Relaxed structures from a DFT study of the aqueous cleavage of the Si-N bond of Si(NH2)2F-NHSiH3 (a cluster model of silicon nitride) by H3PO4; no further explicit waters

They can include metastable forms and fragments. Learned potentials proposed many of the starting structures.

The reactants' complex (1 F, 11 H, 3 N, 4 O, 1 P and 2 Si atoms, singlet), relaxed in B3LYP-D4 in a continuum of water:
22
pbc="F F F"
N 1.25 1.509 -0.616
Si -0.521 1.264 -0.307
N -0.638 1.372 1.38
F -1.187 2.468 -1.135
N -1.046 -0.197 -0.935
Si -1.92 -0.618 -2.386
O 0.442 -2.247 0.72
P 1.67 -1.555 1.531
O 0.938 -0.652 2.638
O 2.476 -2.578 2.254
O 2.334 -0.678 0.504
H 1.638 2.364 -0.192
H 1.481 1.545 -1.618
H 0.383 0.072 2.242
H -1.542 1.152 1.802
H -0.718 -1.008 -0.388
H -1.107 -1.533 -3.224
H -3.192 -1.302 -2.046
H -2.204 0.63 -3.127
H -0.073 -2.876 1.252
H -0.237 2.192 1.843
H 1.773 0.675 -0.193

The products' complex (1 F, 11 H, 3 N, 4 O, 1 P and 2 Si atoms, singlet), relaxed in B3LYP-D4 in a continuum of water:
22
pbc="F F F"
N 0.204 -1.194 -1.346
Si 0.49 -1.583 0.298
N -1.376 -1.947 0.629
F 0.834 -3.122 0.722
N 0.189 1.782 -1.04
Si -1.366 2.434 -0.348
O 2.758 -0.235 2.689
P 1.997 0.047 1.438
O 0.424 -0.417 1.546
O 2.065 1.452 0.893
O 2.204 -1.052 0.288
H -0.624 -1.53 -1.834
H 1.005 -1.17 -1.974
H -1.968 -1.125 0.463
H -1.752 -2.706 0.05
H 0.969 1.753 -0.31
H -2.284 2.627 -1.487
H -1.019 3.699 0.323
H -1.841 1.4 0.589
H 0.091 0.786 -1.352
H -1.534 -2.222 1.605
H 0.536 2.324 -1.842

An intermediate (1 F, 11 H, 3 N, 4 O, 1 P and 2 Si atoms, singlet), relaxed in B3LYP-D4 in a continuum of water:
22
pbc="F F F"
N -2.283 -0.795 0.113
Si -0.384 -0.873 -0.294
N 1.484 -1.204 -0.638
F -0.683 -2.358 -0.915
N -0.456 0.546 -1.245
Si 0.693 1.672 -1.915
O -0.197 1.469 2.341
P 0.764 0.169 2.269
O 1.979 0.611 1.512
O 0.896 -0.457 3.616
O -0.077 -0.849 1.345
H -2.889 -0.849 -0.714
H -2.556 -1.575 0.721
H 1.764 -1.197 -1.623
H 1.743 -2.127 -0.272
H -1.399 0.93 -1.331
H 1.063 2.743 -0.955
H 0.069 2.303 -3.102
H 1.927 0.959 -2.317
H -0.978 1.343 2.905
H 2.06 -0.522 -0.117
H -2.539 0.062 0.616

An intermediate (1 F, 11 H, 3 N, 4 O, 1 P and 2 Si atoms, singlet), relaxed in B3LYP-D4 in a continuum of water:
22
pbc="F F F"
N 0.919 1.718 1.364
Si 0.022 0.431 0.218
N -1.661 1.016 0.94
F 0.024 1.617 -0.955
N -0.967 -0.684 -1.044
Si -0.08 -1.208 -2.547
O 1.452 -2.817 0.499
P 1.544 -1.403 0.983
O 1.546 -0.325 -0.24
O 2.609 -1.084 1.988
O 0.094 -0.828 1.445
H 0.489 2.649 1.358
H 1.884 1.849 1.044
H -2.33 0.244 1.039
H -2.118 1.731 0.362
H -1.822 -0.198 -1.344
H -1.141 -1.588 -3.507
H 0.69 -0.065 -3.063
H 0.753 -2.372 -2.214
H -1.307 -1.519 -0.549
H -1.576 1.417 1.882
H 0.977 1.417 2.342

An intermediate (1 F, 11 H, 3 N, 4 O, 1 P and 2 Si atoms, singlet), relaxed in B3LYP-D4 in a continuum of water:
22
pbc="F F F"
N -1.859 -1.038 0.452
Si -0.187 -0.014 0.284
N -1.084 1.477 0.398
F 1.277 0.874 0.046
N 0.566 -0.994 1.468
Si 2.214 -0.892 2.01
O 1.373 0.934 -2.716
P -0.114 0.37 -2.643
O -0.45 -0.316 -3.902
O -1.069 1.591 -2.337
O -0.169 -0.526 -1.36
H -2.271 -0.999 1.391
H -1.718 -2.03 0.235
H -0.569 2.295 0.722
H -2.019 1.485 0.804
H 0.018 -1.724 1.92
H 2.383 -1.953 3.036
H 3.193 -1.137 0.921
H 2.537 0.415 2.633
H 1.724 1.158 -1.828
H -1.197 1.731 -1.336
H -2.579 -0.707 -0.199

An intermediate (1 F, 11 H, 3 N, 4 O, 1 P and 2 Si atoms, singlet), relaxed in B3LYP-D4 in a continuum of water:
22
pbc="F F F"
N -2.445 0.191 -0.685
Si -0.66 0.511 0.003
N -0.347 1.639 -1.217
F -1.364 0.869 1.44
N 1.078 0.82 0.826
Si 1.317 0.298 2.541
O 2.095 -1.321 -0.66
P 0.781 -2.038 -0.788
O -0.355 -1.122 -0.115
O 0.627 -3.423 -0.263
O 0.341 -2.089 -2.344
H -3.038 1.028 -0.686
H -2.935 -0.514 -0.124
H -0.998 1.857 -1.967
H 0.528 2.145 -1.317
H 1.353 1.806 0.733
H 2.774 0.163 2.755
H 0.636 -0.998 2.714
H 0.751 1.349 3.406
H 1.738 0.272 0.232
H 0.555 -1.279 -2.837
H -2.433 -0.166 -1.647

An intermediate (1 F, 11 H, 3 N, 4 O, 1 P and 2 Si atoms, singlet), relaxed in B3LYP-D4 in a continuum of water:
22
pbc="F F F"
N -2.032 -0.066 0.211
Si -0.23 -0.689 -0.208
N 1.512 -1.516 -0.501
F -0.923 -2.074 -0.839
N -0.139 0.26 -1.684
Si 0.462 1.85 -1.913
O -0.679 0.51 3.071
P 0.465 -0.153 2.173
O 0.515 0.634 0.808
O 1.732 -0.289 2.926
O -0.182 -1.421 1.523
H -2.626 -0.139 -0.619
H -2.49 -0.598 0.957
H 1.58 -1.859 -1.463
H 1.699 -2.313 0.116
H -0.488 -0.201 -2.523
H -0.269 2.88 -1.124
H 0.309 2.191 -3.353
H 1.903 1.998 -1.564
H -0.357 0.929 3.887
H 2.282 -0.852 -0.374
H -2.047 0.918 0.493
